Relaxed structures: I4/mmm Ba4As2O(001) on Aea2 Si2CN4(100)

4 cells of Ba4As2O(001) on 3 of Si2CN4(100), with [100] along [01-3]; the film is strained by −0.1% and −4.1% in the plane and +1.4% along its normal. The learned potential PET-MAD placed the film on the substrate, for up to three pairs of terminations. DFT then relaxed up to 6 Å on each side of the interface, with the rest of the substrate held and the rest of the film rigid, and the same atoms of each slab alone.

The strained slab of I4/mmm Ba4As2O(001) alone (24 As, 48 Ba and 12 O atoms), relaxed in r2SCAN+rVV10:
84
Lattice="7.2527 6.9684 0 -7.2527 6.9684 0 0 0 38.4" pbc="T T F"
Ba -2.74 3.558 7.305
Ba -6.357 7.042 7.306
Ba 0.895 7.041 7.306
Ba -2.74 10.526 7.306
As 0.891 3.558 7.995
As -2.739 7.041 7.996
As 4.513 7.041 7.996
As 0.89 10.525 7.996
O -2.737 3.559 9.856
O -6.362 7.043 9.856
O 0.89 7.042 9.857
O -2.737 10.527 9.857
Ba -1.042 1.704 10.293
Ba -0.805 5.189 10.294
Ba -4.433 5.41 10.298
Ba 2.821 5.412 10.299
Ba -1.043 8.672 10.293
Ba -4.669 8.896 10.299
Ba 2.583 8.897 10.298
Ba -0.805 12.158 10.293
As 0.889 3.559 12.841
As -2.737 7.044 12.841
As 4.515 7.044 12.841
As 0.889 10.528 12.841
Ba -2.741 3.562 13.523
Ba -6.368 7.046 13.523
Ba 0.885 7.046 13.523
Ba -2.741 10.53 13.523
Ba 0.885 3.562 16.132
Ba -2.741 7.047 16.132
Ba 4.512 7.047 16.132
Ba 0.885 10.531 16.132
As -2.744 3.561 16.815
As -6.37 7.045 16.815
As 0.883 7.045 16.815
As -2.744 10.529 16.815
Ba -0.925 1.818 19.2
O 0.888 3.562 19.2
Ba -4.552 5.303 19.2
Ba -0.926 5.304 19.2
Ba 2.701 5.303 19.2
O -2.739 7.047 19.2
O 4.514 7.047 19.2
Ba -4.553 8.788 19.2
Ba -0.925 8.787 19.2
Ba 2.7 8.788 19.2
O 0.888 10.531 19.2
Ba -0.926 12.272 19.2
As -2.737 3.559 21.586
As -6.364 7.044 21.586
As 0.889 7.044 21.586
As -2.737 10.528 21.586
Ba 0.885 3.562 22.268
Ba -2.741 7.046 22.268
Ba 4.511 7.046 22.268
Ba 0.885 10.53 22.268
Ba -2.741 3.562 24.876
Ba -6.367 7.047 24.876
Ba 0.885 7.047 24.876
Ba -2.741 10.531 24.876
As 0.883 3.561 25.559
As -2.743 7.045 25.559
As 4.509 7.045 25.559
As 0.883 10.529 25.559
Ba -0.927 1.819 28.098
Ba -4.554 5.304 28.098
Ba -0.923 5.302 28.097
Ba 2.699 5.304 28.098
Ba -4.549 8.786 28.097
Ba -0.927 8.788 28.098
Ba 2.703 8.786 28.097
Ba -0.923 12.271 28.097
O -2.735 3.562 28.565
O -6.361 7.046 28.565
O 0.891 7.046 28.565
O -2.735 10.53 28.565
As 0.89 3.555 30.375
As -2.736 7.039 30.375
As 4.517 7.039 30.375
As 0.89 10.523 30.375
Ba -2.744 3.568 31.133
Ba -6.37 7.052 31.133
Ba 0.882 7.052 31.133
Ba -2.744 10.537 31.133
